Relaxed structures from a DFT study of these cases:
- tetrakis(dimethylamido)hafnium adsorbed on a full inhibitor layer of diethyl sulfide (bound by Et2S → C2H5S* + C2H5*; 2.5 per nm²) on bare Ru(0001)
- the reaction Hf(NMe2)4 → C8H23HfN4* + H* (by C-H scission; Hf(NMe2)4 = tetrakis(dimethylamido)hafnium) at a full inhibitor layer of diethyl sulfide (bound by Et2S → C2H5S* + C2H5*; 2.5 per nm²) on bare Ru(0001)
- the reaction Hf(NMe2)4 → Hf(NMe2)3* + NMe2* (Hf(NMe2)4 = tetrakis(dimethylamido)hafnium) at a full inhibitor layer of diethyl sulfide (bound by Et2S → C2H5S* + C2H5*; 2.5 per nm²) on bare Ru(0001)
- the reaction [C2H5S]* + Hf(NMe2)4 → NMe2* + [C2H5S]Hf(NMe2)3 (Hf(NMe2)4 = tetrakis(dimethylamido)hafnium) at a full inhibitor layer of diethyl sulfide (bound by Et2S → C2H5S* + C2H5*; 2.5 per nm²) on bare Ru(0001)
- tetrakis(dimethylamido)hafnium adsorbed on a full inhibitor layer of diethyl sulfide (bound by Et2S → C2H5S* + C2H5*; 2.5 per nm²), less one molecule per cell, on bare Ru(0001)
- the reaction Hf(NMe2)4 → Hf(NMe2)3* + NMe2* (Hf(NMe2)4 = tetrakis(dimethylamido)hafnium) at a full inhibitor layer of diethyl sulfide (bound by Et2S → C2H5S* + C2H5*; 2.5 per nm²), less one molecule per cell, on bare Ru(0001)
- the reaction Hf(NMe2)4 → C8H23HfN4* + H* (by C-H scission; Hf(NMe2)4 = tetrakis(dimethylamido)hafnium) at a full inhibitor layer of diethyl sulfide (bound by Et2S → C2H5S* + C2H5*; 2.5 per nm²), less one molecule per cell, on bare Ru(0001)
- the reaction [C2H5S]* + Hf(NMe2)4 → NMe2* + [C2H5S]Hf(NMe2)3 (Hf(NMe2)4 = tetrakis(dimethylamido)hafnium) at a full inhibitor layer of diethyl sulfide (bound by Et2S → C2H5S* + C2H5*; 2.5 per nm²), less one molecule per cell, on bare Ru(0001)

They can include metastable forms and reference structures, such as a clean host or a free molecule. Learned potentials proposed many of the starting structures, and made any amorphous part.

A slab (C24H64HfN4Ru100S4), relaxed in r2SCAN+rVV10 with the first 50 atoms held:
197
Lattice="13.485 0 0 -6.7425 11.6784 0 0 0 30" pbc="T T F"
Ru 0 1.557 6
Ru 2.697 1.557 6
Ru 5.394 1.557 6
Ru 8.091 1.557 6
Ru 10.788 1.557 6
Ru -1.349 3.893 6
Ru 1.348 3.893 6
Ru 4.045 3.893 6
Ru 6.742 3.893 6
Ru 9.439 3.893 6
Ru -2.697 6.229 6
Ru 0 6.229 6
Ru 2.697 6.229 6
Ru 5.394 6.229 6
Ru 8.091 6.229 6
Ru -4.046 8.564 6
Ru -1.349 8.564 6
Ru 1.348 8.564 6
Ru 4.045 8.564 6
Ru 6.742 8.564 6
Ru -5.394 10.9 6
Ru -2.697 10.9 6
Ru 0 10.9 6
Ru 2.697 10.9 6
Ru 5.394 10.9 6
Ru 1.348 0.779 8.126
Ru 4.045 0.779 8.126
Ru 6.742 0.779 8.126
Ru 9.439 0.779 8.126
Ru 12.136 0.779 8.126
Ru 0 3.114 8.126
Ru 2.697 3.114 8.126
Ru 5.394 3.114 8.126
Ru 8.091 3.114 8.126
Ru 10.788 3.114 8.126
Ru -1.349 5.45 8.126
Ru 1.348 5.45 8.126
Ru 4.045 5.45 8.126
Ru 6.742 5.45 8.126
Ru 9.439 5.45 8.126
Ru -2.697 7.786 8.126
Ru 0 7.786 8.126
Ru 2.697 7.786 8.126
Ru 5.394 7.786 8.126
Ru 8.091 7.786 8.126
Ru -4.046 10.121 8.126
Ru -1.349 10.121 8.126
Ru 1.348 10.121 8.126
Ru 4.045 10.121 8.126
Ru 6.742 10.121 8.126
Ru 2.697 1.555 10.242
Ru 5.389 1.566 10.22
Ru 1.351 3.903 10.238
Ru 4.065 3.884 10.232
Ru 9.44 3.906 10.225
Ru 0.004 6.233 10.227
Ru 5.394 6.236 10.243
Ru 8.093 6.231 10.247
Ru -4.049 8.563 10.238
Ru -1.352 8.562 10.245
Ru 4.048 8.559 10.238
Ru -2.698 10.886 10.239
Ru -0.004 10.895 10.245
Ru -0.013 1.547 10.262
Ru 8.098 1.563 10.264
Ru 10.797 1.551 10.26
Ru -1.352 3.889 10.262
Ru 6.734 3.877 10.253
Ru -2.702 6.236 10.256
Ru 2.696 6.228 10.26
Ru 1.333 8.571 10.275
Ru 6.747 8.553 10.255
Ru -5.393 10.906 10.25
Ru 2.702 10.915 10.259
Ru 5.384 10.908 10.259
Ru 9.405 0.735 12.345
Ru 1.366 0.759 12.324
Ru 4.044 0.751 12.286
Ru 6.711 0.803 12.269
Ru 0.022 3.111 12.309
Ru 2.671 3.107 12.274
Ru 8.092 3.136 12.292
Ru 10.765 3.13 12.299
Ru 5.385 3.179 12.341
Ru -1.356 5.447 12.32
Ru 4.054 5.39 12.303
Ru 9.444 5.385 12.324
Ru 1.359 5.465 12.325
Ru 6.746 5.471 12.268
Ru -2.701 7.791 12.33
Ru -0.008 7.826 12.343
Ru 2.707 7.784 12.309
Ru 5.409 7.767 12.335
Ru 8.06 7.751 12.35
Ru -4.059 10.127 12.318
Ru 4.059 10.122 12.298
Ru 6.748 10.127 12.261
Ru -1.321 10.203 12.323
Ru 1.35 10.153 12.31
Ru 12.14 0.75 12.393
C 9.442 4.072 14.024
S 0.023 6.251 14.02
S -4.12 8.61 14.041
C -1.387 11.559 14.036
S 1.415 2.424 14.087
H 10.256 3.27 14.141
S 4.035 8.404 14.092
H 4.393 0.501 14.173
H 6.143 0.685 14.173
H 8.5 3.436 14.176
C 4.956 4.145 14.22
H 4.141 4.952 14.224
C 8.976 0.024 14.354
H 1.572 10.786 14.356
N 12.29 0.627 14.472
H 6.671 5.456 14.649
H 4.419 3.324 14.705
H 6.132 10.286 14.678
H 3.191 11.31 14.712
H 11.914 2.652 14.892
H 7.549 1.565 15.022
C 6.088 4.639 15.111
C 5.881 11.192 15.244
H 6.784 3.828 15.329
C 9.558 4.896 15.308
H -2.956 5.397 15.338
H 8.792 5.671 15.33
H -1.943 9.841 15.252
C -1.292 10.713 15.308
C 8.408 1.001 15.39
C 12.039 1.674 15.36
H -0.273 10.345 15.423
H 3.99 6.473 15.49
H 2.499 3.986 15.554
H 9.156 1.752 15.661
C 4.099 7.531 15.733
C 1.928 3.077 15.75
H 6.246 7.609 15.822
H 1.008 8.369 15.784
C -4.485 9.126 15.795
H 7.914 9.225 15.825
H 3.61 1.735 15.931
C 0.338 6.327 15.853
H -4.041 10.118 15.895
H 5.019 10.865 15.925
H 6.775 11.408 15.919
H 11.114 1.499 15.993
H 1.317 5.867 15.994
H -0.561 1.817 16.07
H 5.72 5.031 16.07
H 9.444 4.275 16.211
H -0.687 8.187 16.214
H -1.55 11.291 16.208
H 8.092 0.502 16.318
H 1.01 3.351 16.277
H -0.425 5.699 16.32
H 3.217 7.851 16.29
C 0.303 7.754 16.35
C 2.733 2.041 16.505
C 5.391 7.812 16.472
H 2.131 1.15 16.699
H -2.913 7.917 16.651
H 8.963 7.212 16.8
C -3.966 8.149 16.828
H 5.439 8.852 16.805
H 2.853 10.931 17.095
H 5.477 7.174 17.358
H 0.562 7.799 17.414
H 3.076 2.445 17.462
H -2.237 4.028 17.622
H 2.989 9.292 17.735
Hf 12.172 0.508 17.778
H -4.054 8.57 17.834
H -0.636 3.307 17.854
H 7.486 10.184 17.945
C 3.054 10.355 18.003
H -4.53 11.125 18.241
C -1.632 3.412 18.301
N 11.248 2.112 18.543
H 9.256 2.812 18.582
N 4.358 10.674 18.558
C -5.526 10.887 18.641
H 2.247 10.565 18.72
N 0.401 0.396 18.82
C 9.96 2.23 19.194
H -1.505 3.967 19.24
H 9.53 1.243 19.365
H 4.704 8.762 19.382
H 1.97 1.638 19.496
H -5.387 10.356 19.594
C 4.679 9.82 19.682
C 0.97 1.298 19.798
H 0.333 2.173 19.929
H 5.649 10.085 20.102
H 10.052 2.738 20.164
H 3.925 9.917 20.476
H 1.074 0.803 20.774

A slab (C16H40Ru100S4), relaxed in r2SCAN+rVV10 with the first 50 atoms held:
160
Lattice="13.485 0 0 -6.7425 11.6784 0 0 0 25" pbc="T T F"
Ru 0 1.557 6
Ru 2.697 1.557 6
Ru 5.394 1.557 6
Ru 8.091 1.557 6
Ru 10.788 1.557 6
Ru -1.349 3.893 6
Ru 1.348 3.893 6
Ru 4.045 3.893 6
Ru 6.742 3.893 6
Ru 9.439 3.893 6
Ru -2.697 6.229 6
Ru 0 6.229 6
Ru 2.697 6.229 6
Ru 5.394 6.229 6
Ru 8.091 6.229 6
Ru -4.046 8.564 6
Ru -1.349 8.564 6
Ru 1.348 8.564 6
Ru 4.045 8.564 6
Ru 6.742 8.564 6
Ru -5.394 10.9 6
Ru -2.697 10.9 6
Ru 0 10.9 6
Ru 2.697 10.9 6
Ru 5.394 10.9 6
Ru 1.348 0.779 8.126
Ru 4.045 0.779 8.126
Ru 6.742 0.779 8.126
Ru 9.439 0.779 8.126
Ru 12.136 0.779 8.126
Ru 0 3.114 8.126
Ru 2.697 3.114 8.126
Ru 5.394 3.114 8.126
Ru 8.091 3.114 8.126
Ru 10.788 3.114 8.126
Ru -1.349 5.45 8.126
Ru 1.348 5.45 8.126
Ru 4.045 5.45 8.126
Ru 6.742 5.45 8.126
Ru 9.439 5.45 8.126
Ru -2.697 7.786 8.126
Ru 0 7.786 8.126
Ru 2.697 7.786 8.126
Ru 5.394 7.786 8.126
Ru 8.091 7.786 8.126
Ru -4.046 10.121 8.126
Ru -1.349 10.121 8.126
Ru 1.348 10.121 8.126
Ru 4.045 10.121 8.126
Ru 6.742 10.121 8.126
Ru -0.001 1.551 10.249
Ru 2.695 1.556 10.248
Ru 5.388 1.572 10.223
Ru 10.797 1.557 10.231
Ru 1.35 3.905 10.246
Ru 9.438 3.906 10.228
Ru 0.004 6.232 10.228
Ru 5.392 6.236 10.249
Ru 8.094 6.226 10.249
Ru -4.048 8.565 10.239
Ru -1.352 8.564 10.248
Ru 4.049 8.564 10.232
Ru -5.387 10.897 10.239
Ru -2.7 10.891 10.243
Ru -0.005 10.897 10.245
Ru 5.393 10.915 10.248
Ru 8.102 1.567 10.264
Ru -1.357 3.896 10.253
Ru 4.059 3.882 10.251
Ru 6.733 3.874 10.265
Ru -2.708 6.236 10.252
Ru 2.695 6.228 10.254
Ru 1.339 8.573 10.283
Ru 6.742 8.553 10.258
Ru 2.701 10.92 10.253
Ru 1.318 0.766 12.339
Ru 4.051 0.758 12.295
Ru 6.711 0.808 12.271
Ru 12.115 0.754 12.295
Ru -0.022 3.08 12.312
Ru 2.681 3.106 12.308
Ru 8.105 3.129 12.31
Ru 10.777 3.111 12.308
Ru 4.046 5.395 12.304
Ru 9.454 5.381 12.335
Ru -1.356 5.451 12.308
Ru 1.36 5.469 12.324
Ru 6.75 5.465 12.28
Ru -2.704 7.797 12.33
Ru -0.011 7.83 12.345
Ru 2.702 7.784 12.31
Ru 5.431 7.767 12.331
Ru 8.077 7.763 12.337
Ru -4.059 10.134 12.32
Ru 4.075 10.135 12.31
Ru -1.32 10.209 12.327
Ru 1.351 10.159 12.313
Ru 6.741 10.162 12.269
Ru 9.426 0.729 12.356
Ru 5.378 3.191 12.363
S 1.326 2.325 14.044
C 9.516 4.013 14.019
S -0.007 6.227 14.003
S 4.051 8.555 14.005
C -1.347 11.572 14.039
H 10.371 3.231 14.147
S -4.153 8.63 14.055
H 4.459 0.54 14.197
H 6.212 0.677 14.178
H 8.596 3.349 14.193
C 4.951 4.256 14.216
H 4.121 5.048 14.232
H 1.564 10.749 14.32
C 2.281 11.63 14.329
H 6.738 5.555 14.464
H 3.227 11.173 14.625
H 4.446 3.453 14.766
C 6.115 4.82 15.02
H 7.696 1.476 15.222
H 6.786 4.023 15.344
C 9.64 4.841 15.301
H -2.904 5.393 15.287
H -1.978 9.884 15.259
C -1.257 10.7 15.296
H 8.833 5.566 15.363
H -0.266 10.247 15.359
C 8.589 0.89 15.453
H -5.506 9.855 15.555
H 2.561 0.284 15.718
H 9.393 1.602 15.659
C -0.021 6.088 15.846
C 3.878 8.759 15.832
C -4.729 9.113 15.756
C 1.287 2.011 15.86
H 5.773 5.371 15.907
H 4.898 10.662 15.901
H 0.349 1.48 16.036
H -0.442 5.101 16.048
H -1.819 7.271 16.038
H 7.467 7.407 16.009
H 2.867 9.149 15.975
H 3.417 1.774 16.131
H 9.612 4.211 16.2
H 1.028 6.1 16.15
H 5.934 9.27 16.216
H -3.884 9.611 16.236
H -1.426 11.285 16.21
C 2.496 1.21 16.293
H 1.24 2.992 16.337
H 3.936 7.752 16.252
H -0.329 8.169 16.303
H 8.395 0.339 16.384
C 4.941 9.684 16.386
C -0.819 7.211 16.474
C 8.248 7.938 16.559
H 9.051 7.236 16.784
H 2.427 0.962 17.355
H 7.827 8.286 17.507
H 4.8 9.823 17.462
H -0.917 7.054 17.552

A slab (C24H64HfN4Ru100S4), relaxed in r2SCAN+rVV10 with the first 50 atoms held:
197
Lattice="13.485 0 0 -6.7425 11.6784 0 0 0 30" pbc="T T F"
Ru 0 1.557 6
Ru 2.697 1.557 6
Ru 5.394 1.557 6
Ru 8.091 1.557 6
Ru 10.788 1.557 6
Ru -1.349 3.893 6
Ru 1.348 3.893 6
Ru 4.045 3.893 6
Ru 6.742 3.893 6
Ru 9.439 3.893 6
Ru -2.697 6.229 6
Ru 0 6.229 6
Ru 2.697 6.229 6
Ru 5.394 6.229 6
Ru 8.091 6.229 6
Ru -4.046 8.564 6
Ru -1.349 8.564 6
Ru 1.348 8.564 6
Ru 4.045 8.564 6
Ru 6.742 8.564 6
Ru -5.394 10.9 6
Ru -2.697 10.9 6
Ru 0 10.9 6
Ru 2.697 10.9 6
Ru 5.394 10.9 6
Ru 1.348 0.779 8.126
Ru 4.045 0.779 8.126
Ru 6.742 0.779 8.126
Ru 9.439 0.779 8.126
Ru 12.136 0.779 8.126
Ru 0 3.114 8.126
Ru 2.697 3.114 8.126
Ru 5.394 3.114 8.126
Ru 8.091 3.114 8.126
Ru 10.788 3.114 8.126
Ru -1.349 5.45 8.126
Ru 1.348 5.45 8.126
Ru 4.045 5.45 8.126
Ru 6.742 5.45 8.126
Ru 9.439 5.45 8.126
Ru -2.697 7.786 8.126
Ru 0 7.786 8.126
Ru 2.697 7.786 8.126
Ru 5.394 7.786 8.126
Ru 8.091 7.786 8.126
Ru -4.046 10.121 8.126
Ru -1.349 10.121 8.126
Ru 1.348 10.121 8.126
Ru 4.045 10.121 8.126
Ru 6.742 10.121 8.126
Ru 10.79 1.54 10.243
Ru 2.696 1.56 10.231
Ru 4.04 3.884 10.236
Ru 9.434 3.906 10.232
Ru -2.703 6.227 10.248
Ru 0.007 6.221 10.226
Ru 8.093 6.228 10.223
Ru -4.048 8.558 10.235
Ru -1.351 8.562 10.249
Ru 1.342 8.559 10.248
Ru 4.046 8.563 10.231
Ru -5.397 10.9 10.249
Ru -2.693 10.89 10.246
Ru -0.013 10.901 10.245
Ru -0.016 1.537 10.264
Ru 5.404 1.554 10.26
Ru 8.089 1.558 10.271
Ru -1.354 3.887 10.256
Ru 1.355 3.896 10.255
Ru 6.754 3.903 10.259
Ru 2.689 6.221 10.251
Ru 5.407 6.232 10.25
Ru 6.744 8.554 10.259
Ru 2.704 10.911 10.26
Ru 5.386 10.914 10.267
Ru 6.757 0.743 12.333
Ru 1.356 0.766 12.303
Ru 4.042 0.775 12.297
Ru 9.461 0.767 12.291
Ru -0.008 3.114 12.273
Ru 2.693 3.135 12.313
Ru 5.434 3.127 12.289
Ru 8.105 3.114 12.317
Ru 10.765 3.127 12.291
Ru -1.355 5.442 12.311
Ru 1.368 5.435 12.343
Ru 4.054 5.42 12.286
Ru 6.669 5.429 12.343
Ru 9.433 5.369 12.333
Ru 8.062 7.744 12.328
Ru -2.696 7.778 12.321
Ru 0.005 7.794 12.322
Ru 2.71 7.792 12.289
Ru 5.417 7.783 12.329
Ru -4.048 10.104 12.314
Ru 1.341 10.132 12.285
Ru 6.75 10.132 12.275
Ru -1.287 10.173 12.335
Ru 4.031 10.158 12.334
Ru 12.162 0.785 12.461
S 2.721 1.598 14.027
S 0 6.192 14.024
S 4.016 8.516 14.029
S -4.096 8.553 14.013
C 9.491 4.055 14.051
C 5.491 4.78 14.056
H 10.292 3.237 14.158
H 5.379 3.655 14.214
H 4.394 5.126 14.162
C -0.561 11.021 14.194
H 6.456 0.455 14.251
H 8.55 3.443 14.261
N 12.535 0.891 14.402
H 1.508 10.237 14.423
H 0.127 2.736 14.485
H 5.953 10.505 14.734
H -1.504 11.025 14.75
C 0.521 10.255 14.941
C -0.662 2.155 15.03
H -1.539 2.808 15.078
H 0.226 9.218 15.098
H -2.768 5.373 15.225
C 6.251 11.452 15.197
C 9.717 4.941 15.28
C 6.158 5.287 15.341
H 9.004 5.766 15.301
H 6.371 6.356 15.268
H -6.135 11.447 15.301
H 7.1 4.764 15.505
H 7.771 1.602 15.631
C 0.105 5.852 15.847
H 3.635 6.943 15.765
C 3.592 8.036 15.769
C -4.352 8.759 15.834
C 2.774 1.865 15.869
H 2.554 8.346 15.91
H 8.09 9.07 15.933
H -3.493 10.726 15.863
H 0.753 10.727 15.905
H 9.736 0.109 15.994
H 10.315 1.74 15.973
H -0.273 2.02 16.048
H 2.203 2.78 16.037
H 4.713 2.815 15.962
H -0.284 4.836 15.96
H 1.171 5.849 16.084
H 4.765 1.064 16.15
H 9.622 4.374 16.216
H 5.525 5.115 16.222
H 5.814 11.497 16.207
H 2.229 1.027 16.309
H -1.69 6.972 16.299
H -4.231 7.77 16.282
H -2.355 9.446 16.291
C 4.191 1.961 16.392
C -3.389 9.78 16.399
C 9.695 1.055 16.56
C 8.248 1.575 16.619
H -0.193 7.839 16.647
H 5.566 8.399 16.567
C -0.67 6.859 16.673
C 4.526 8.656 16.782
H 4.439 9.744 16.775
H 8.205 2.591 17.026
H 7.601 0.96 17.26
H 4.183 2.08 17.48
H -3.589 9.954 17.46
H -0.721 6.534 17.716
H 4.288 8.301 17.789
H 1.493 10.162 17.784
H 0.627 1.43 18.062
H 10.732 3.432 18.053
H 7.008 10.641 18.122
H -0.656 2.498 18.646
Hf 10.348 0.685 18.651
N 12.375 0.443 18.755
C -0.165 1.537 18.82
H 9.373 4.256 18.812
H 2.073 8.804 18.756
C 1.717 9.844 18.805
C 6.304 10.853 18.944
C 10.247 3.62 19.02
H 5.586 10.032 18.982
H 0.772 9.838 19.369
N 2.697 10.718 19.407
H 10.948 4.206 19.634
N 9.87 2.376 19.658
H 0.332 1.588 19.801
H 6.885 10.839 19.879
H 3.5 9.286 20.747
C 3.072 10.3 20.742
H 8.287 3.176 20.805
C 9.208 2.586 20.923
H 3.829 10.974 21.161
H 8.934 1.629 21.374
H 2.214 10.299 21.43
H 9.85 3.125 21.636

A slab (C16H40Ru100S4), relaxed in r2SCAN+rVV10 with the first 50 atoms held:
160
Lattice="13.485 0 0 -6.7425 11.6784 0 0 0 25" pbc="T T F"
Ru 0 1.557 6
Ru 2.697 1.557 6
Ru 5.394 1.557 6
Ru 8.091 1.557 6
Ru 10.788 1.557 6
Ru -1.349 3.893 6
Ru 1.348 3.893 6
Ru 4.045 3.893 6
Ru 6.742 3.893 6
Ru 9.439 3.893 6
Ru -2.697 6.229 6
Ru 0 6.229 6
Ru 2.697 6.229 6
Ru 5.394 6.229 6
Ru 8.091 6.229 6
Ru -4.046 8.564 6
Ru -1.349 8.564 6
Ru 1.348 8.564 6
Ru 4.045 8.564 6
Ru 6.742 8.564 6
Ru -5.394 10.9 6
Ru -2.697 10.9 6
Ru 0 10.9 6
Ru 2.697 10.9 6
Ru 5.394 10.9 6
Ru 1.348 0.779 8.126
Ru 4.045 0.779 8.126
Ru 6.742 0.779 8.126
Ru 9.439 0.779 8.126
Ru 12.136 0.779 8.126
Ru 0 3.114 8.126
Ru 2.697 3.114 8.126
Ru 5.394 3.114 8.126
Ru 8.091 3.114 8.126
Ru 10.788 3.114 8.126
Ru -1.349 5.45 8.126
Ru 1.348 5.45 8.126
Ru 4.045 5.45 8.126
Ru 6.742 5.45 8.126
Ru 9.439 5.45 8.126
Ru -2.697 7.786 8.126
Ru 0 7.786 8.126
Ru 2.697 7.786 8.126
Ru 5.394 7.786 8.126
Ru 8.091 7.786 8.126
Ru -4.046 10.121 8.126
Ru -1.349 10.121 8.126
Ru 1.348 10.121 8.126
Ru 4.045 10.121 8.126
Ru 6.742 10.121 8.126
Ru 0.009 1.549 10.248
Ru 5.386 1.571 10.241
Ru 10.79 1.56 10.227
Ru 6.742 3.909 10.236
Ru -2.705 6.227 10.248
Ru 0.001 6.22 10.249
Ru 8.082 6.224 10.237
Ru -4.041 8.564 10.231
Ru -1.352 8.563 10.241
Ru 4.042 8.559 10.233
Ru -0.007 10.892 10.243
Ru 5.392 10.894 10.224
Ru 2.683 1.568 10.25
Ru 8.109 1.563 10.261
Ru -1.357 3.901 10.251
Ru 1.36 3.902 10.254
Ru 4.033 3.877 10.264
Ru 9.443 3.893 10.254
Ru 2.695 6.234 10.255
Ru 5.399 6.225 10.26
Ru 1.345 8.563 10.285
Ru 6.746 8.551 10.256
Ru -5.39 10.904 10.255
Ru -2.696 10.887 10.25
Ru 2.705 10.924 10.253
Ru 1.358 0.753 12.298
Ru 4.023 0.759 12.284
Ru 6.728 0.768 12.265
Ru 12.159 0.759 12.317
Ru 0.01 3.079 12.302
Ru 5.414 3.146 12.29
Ru 8.095 3.144 12.299
Ru 10.776 3.11 12.348
Ru 4.026 5.419 12.298
Ru 9.475 5.428 12.279
Ru -1.348 5.48 12.345
Ru 1.31 5.489 12.346
Ru -2.68 7.783 12.321
Ru -0.015 7.805 12.303
Ru 2.679 7.783 12.334
Ru 5.442 7.756 12.333
Ru 8.064 7.751 12.322
Ru -4.069 10.14 12.338
Ru 1.361 10.145 12.303
Ru 4.071 10.12 12.291
Ru -1.319 10.209 12.338
Ru 6.751 10.159 12.27
Ru 9.408 0.745 12.361
Ru 2.707 3.13 12.371
Ru 6.768 5.409 12.351
S 12.149 2.268 14.039
S -4.104 8.559 14.012
S 4.097 8.591 14.013
C 6.85 4.051 14.065
C -1.338 11.523 14.057
H 4.459 0.471 14.202
H 6.22 0.634 14.169
H 7.692 3.278 14.176
H 5.931 3.416 14.272
S -0.05 5.588 14.297
C 9.073 0.048 14.37
H 4.252 5.141 14.355
H -0.147 8.1 14.418
H 1.689 10.805 14.427
C 2.965 3.318 14.495
H 3.33 11.36 14.626
H 3.639 2.517 14.814
H 1.977 3.101 14.917
C 3.459 4.664 14.995
H 2.65 5.386 15.077
C -0.169 7.242 15.123
H 8.025 5.423 15.245
H 7.584 1.354 15.332
C 7.043 4.946 15.297
H 6.293 5.736 15.33
H 7.017 9.66 15.257
H -1.972 9.889 15.338
C -1.233 10.691 15.341
C 8.62 1.031 15.446
H 9.236 1.935 15.419
H -0.246 10.231 15.412
H -1.166 7.257 15.57
H 1.903 7.435 15.627
H -5.183 10.79 15.674
C 12.194 1.892 15.844
C -4.613 8.712 15.79
C 4.196 9.024 15.814
C -5.625 9.826 15.935
H 4.829 9.912 15.852
H 11.459 1.098 15.988
H -0.292 1.488 16.02
H 3.967 4.593 15.969
C 0.94 7.404 16.139
H 8.467 7.735 16.057
H 3.181 9.307 16.1
H 6.983 4.368 16.228
H -1.387 11.306 16.235
H 5.764 7.643 16.329
H 8.713 0.59 16.449
H 10.933 3.549 16.408
H -3.703 8.894 16.365
H -0.824 3.884 16.531
H 4.136 6.987 16.537
C 4.747 7.885 16.641
C -1.586 3.119 16.68
H 0.816 8.333 16.704
H 0.951 6.569 16.845
H 7.484 9.869 16.962
H -1.615 2.846 17.738
H 4.769 8.164 17.699

A slab (C16H41NRu100S3), relaxed in r2SCAN+rVV10 with the first 50 atoms held:
161
Lattice="13.485 0 0 -6.7425 11.6784 0 0 0 30" pbc="T T F"
Ru 0 1.557 6
Ru 2.697 1.557 6
Ru 5.394 1.557 6
Ru 8.091 1.557 6
Ru 10.788 1.557 6
Ru -1.349 3.893 6
Ru 1.348 3.893 6
Ru 4.045 3.893 6
Ru 6.742 3.893 6
Ru 9.439 3.893 6
Ru -2.697 6.229 6
Ru 0 6.229 6
Ru 2.697 6.229 6
Ru 5.394 6.229 6
Ru 8.091 6.229 6
Ru -4.046 8.564 6
Ru -1.349 8.564 6
Ru 1.348 8.564 6
Ru 4.045 8.564 6
Ru 6.742 8.564 6
Ru -5.394 10.9 6
Ru -2.697 10.9 6
Ru 0 10.9 6
Ru 2.697 10.9 6
Ru 5.394 10.9 6
Ru 1.348 0.779 8.126
Ru 4.045 0.779 8.126
Ru 6.742 0.779 8.126
Ru 9.439 0.779 8.126
Ru 12.136 0.779 8.126
Ru 0 3.114 8.126
Ru 2.697 3.114 8.126
Ru 5.394 3.114 8.126
Ru 8.091 3.114 8.126
Ru 10.788 3.114 8.126
Ru -1.349 5.45 8.126
Ru 1.348 5.45 8.126
Ru 4.045 5.45 8.126
Ru 6.742 5.45 8.126
Ru 9.439 5.45 8.126
Ru -2.697 7.786 8.126
Ru 0 7.786 8.126
Ru 2.697 7.786 8.126
Ru 5.394 7.786 8.126
Ru 8.091 7.786 8.126
Ru -4.046 10.121 8.126
Ru -1.349 10.121 8.126
Ru 1.348 10.121 8.126
Ru 4.045 10.121 8.126
Ru 6.742 10.121 8.126
Ru 2.682 1.562 10.245
Ru 5.381 1.57 10.241
Ru 10.789 1.569 10.235
Ru 6.744 3.91 10.24
Ru -2.703 6.223 10.243
Ru -0.003 6.221 10.244
Ru 2.698 6.231 10.249
Ru 8.083 6.227 10.241
Ru -4.044 8.563 10.231
Ru -1.349 8.561 10.231
Ru 4.047 8.562 10.234
Ru 6.743 8.553 10.249
Ru -0.008 10.891 10.243
Ru 0.001 1.557 10.261
Ru 8.108 1.563 10.258
Ru -1.366 3.887 10.256
Ru 1.357 3.891 10.252
Ru 4.03 3.877 10.26
Ru 9.453 3.878 10.256
Ru 5.4 6.227 10.258
Ru 1.344 8.567 10.282
Ru -5.389 10.905 10.258
Ru -2.7 10.885 10.254
Ru 2.705 10.921 10.26
Ru 5.392 10.909 10.255
Ru 9.418 0.736 12.349
Ru 1.319 0.776 12.301
Ru 4.018 0.758 12.284
Ru 6.714 0.771 12.261
Ru 12.165 0.757 12.293
Ru 0.016 3.079 12.28
Ru 5.419 3.149 12.288
Ru 8.088 3.14 12.296
Ru 4.023 5.418 12.293
Ru 6.764 5.407 12.349
Ru 9.462 5.434 12.274
Ru -1.328 5.47 12.32
Ru 1.313 5.474 12.319
Ru 8.065 7.749 12.326
Ru -2.672 7.782 12.314
Ru -0.014 7.802 12.296
Ru 2.677 7.775 12.322
Ru 5.441 7.754 12.331
Ru -4.069 10.137 12.341
Ru 4.077 10.112 12.31
Ru -1.326 10.202 12.33
Ru 1.363 10.157 12.315
Ru 6.748 10.167 12.282
Ru 2.692 3.126 12.371
Ru 10.802 3.097 12.453
S -4.06 8.532 13.998
S 4.083 8.532 14.018
C -1.366 11.515 14.045
C 6.803 4.101 14.096
H 4.42 0.445 14.203
H 6.173 0.641 14.157
H 7.67 3.371 14.231
H 5.906 3.427 14.275
S -0.015 5.454 14.276
H 1.619 10.677 14.312
C 2.266 11.613 14.312
N 10.893 3.095 14.411
H 4.2 5.167 14.379
H -0.36 7.901 14.424
C 2.919 3.346 14.5
H 9.843 4.904 14.625
H 3.239 11.223 14.628
H 11.935 1.279 14.66
H 3.609 2.556 14.814
H 1.942 3.108 14.933
C 3.396 4.699 15.005
H 2.585 5.424 15.061
C 0.029 7.109 15.101
C 11.693 2.196 15.213
C 10.383 4.164 15.232
H 7.472 1.214 15.253
C 6.886 5.025 15.321
H 7.804 5.612 15.286
H 6.056 5.732 15.334
H 1.079 7.325 15.286
H -1.963 9.856 15.306
C -1.235 10.667 15.315
C 8.489 0.857 15.413
H -0.243 10.214 15.365
H 9.121 1.741 15.467
H -0.844 2.67 15.511
H 6.957 8.309 15.467
H -2.283 4.689 15.745
H 7.523 9.956 15.739
C -4.423 8.448 15.809
C 4.282 8.723 15.859
H 9.693 3.779 16.001
H 3.873 4.634 15.994
H 4.854 9.646 15.969
H 11.162 1.91 16.134
H -1.86 6.971 16.128
H -4.275 7.402 16.087
C 7.648 8.917 16.054
H 4.903 7.884 16.176
H 2.274 9.476 16.167
H -1.384 11.264 16.223
H 6.871 4.454 16.259
H -3.676 9.062 16.314
H 8.513 0.361 16.393
C -0.804 7.112 16.366
H 2.501 7.78 16.628
C 2.97 8.763 16.611
H -0.695 8.065 16.891
H -0.492 6.309 17.038
H 7.391 8.834 17.114
H 3.152 9.064 17.646
